Relaxed surfaces of CuAu (Imma)

Miller indices refer to the conventional cell with roughly a = 3.7 Å, b = 4.0 Å, c = 40.5 Å. A slab's termination, or an adsorbate's site, needn't be the most stable one. Unless it was free, the lattice is the bulk crystal's, which may come from another functional.

A (001) slab with CO added as an adsorbate (Au20CCu20O), relaxed in RPBE with the first 32 atoms held:
42
Lattice="3.728 4.0687 0 -3.728 4.0687 0 0 0 32.7238" pbc="T T F"
Au -1.864 5.086 5.901
Au 1.864 5.086 5.901
Cu 0 3.052 6.024
Cu 0 7.12 6.024
Cu 0 1.017 7.922
Cu 0 5.086 7.922
Au -1.864 3.052 7.975
Au 1.864 3.052 7.975
Cu 0 3.052 9.99
Au -1.864 5.086 10.014
Au 1.864 5.086 10.014
Cu 0 7.12 9.99
Cu 0 1.017 12.047
Au -1.864 3.052 12.049
Au 1.864 3.052 12.049
Cu 0 5.086 12.047
Cu 0 3.052 14.082
Au -1.864 5.086 14.092
Au 1.864 5.086 14.092
Cu 0 7.12 14.082
Cu 0 1.017 16.142
Au -1.864 3.052 16.132
Au 1.864 3.052 16.132
Cu 0 5.086 16.142
Cu 0 3.052 18.177
Au -1.864 5.086 18.175
Au 1.864 5.086 18.175
Cu 0 7.12 18.177
Cu 0 1.017 20.234
Au -1.864 3.052 20.21
Au 1.864 3.052 20.21
Cu 0 5.086 20.234
Cu 0 3.119 22.291
Au -1.973 5.085 22.275
Au 1.973 5.085 22.275
Cu 0 7.043 22.267
Cu 0 5.072 24.133
Au -1.892 3.054 24.3
Au 1.894 3.056 24.3
Cu 0.002 1.047 24.479
C -0.012 1.074 26.359
O -0.022 1.09 27.509

A (001) slab with CO added as an adsorbate (Au20CCu20O), relaxed in RPBE with the first 32 atoms held:
42
Lattice="3.728 4.0687 0 -3.728 4.0687 0 0 0 32.7238" pbc="T T F"
Au -1.864 5.086 5.901
Au 1.864 5.086 5.901
Cu 0 3.052 6.024
Cu 0 7.12 6.024
Cu 0 1.017 7.922
Cu 0 5.086 7.922
Au -1.864 3.052 7.975
Au 1.864 3.052 7.975
Cu 0 3.052 9.99
Au -1.864 5.086 10.014
Au 1.864 5.086 10.014
Cu 0 7.12 9.99
Cu 0 1.017 12.047
Au -1.864 3.052 12.049
Au 1.864 3.052 12.049
Cu 0 5.086 12.047
Cu 0 3.052 14.082
Au -1.864 5.086 14.092
Au 1.864 5.086 14.092
Cu 0 7.12 14.082
Cu 0 1.017 16.142
Au -1.864 3.052 16.132
Au 1.864 3.052 16.132
Cu 0 5.086 16.142
Cu 0 3.052 18.177
Au -1.864 5.086 18.175
Au 1.864 5.086 18.175
Cu 0 7.12 18.177
Cu 0 1.017 20.234
Au -1.864 3.052 20.21
Au 1.864 3.052 20.21
Cu 0 5.086 20.234
Au 1.864 5.112 22.249
Cu -0.022 3.053 22.307
Au -1.864 5.062 22.25
Cu 0.022 7.122 22.307
Cu -0.002 1.021 24.144
Cu 0.002 5.09 24.144
Au 1.864 3.054 24.283
Au -1.864 3.06 24.446
C -1.864 3.043 26.454
O -1.864 3.026 27.604
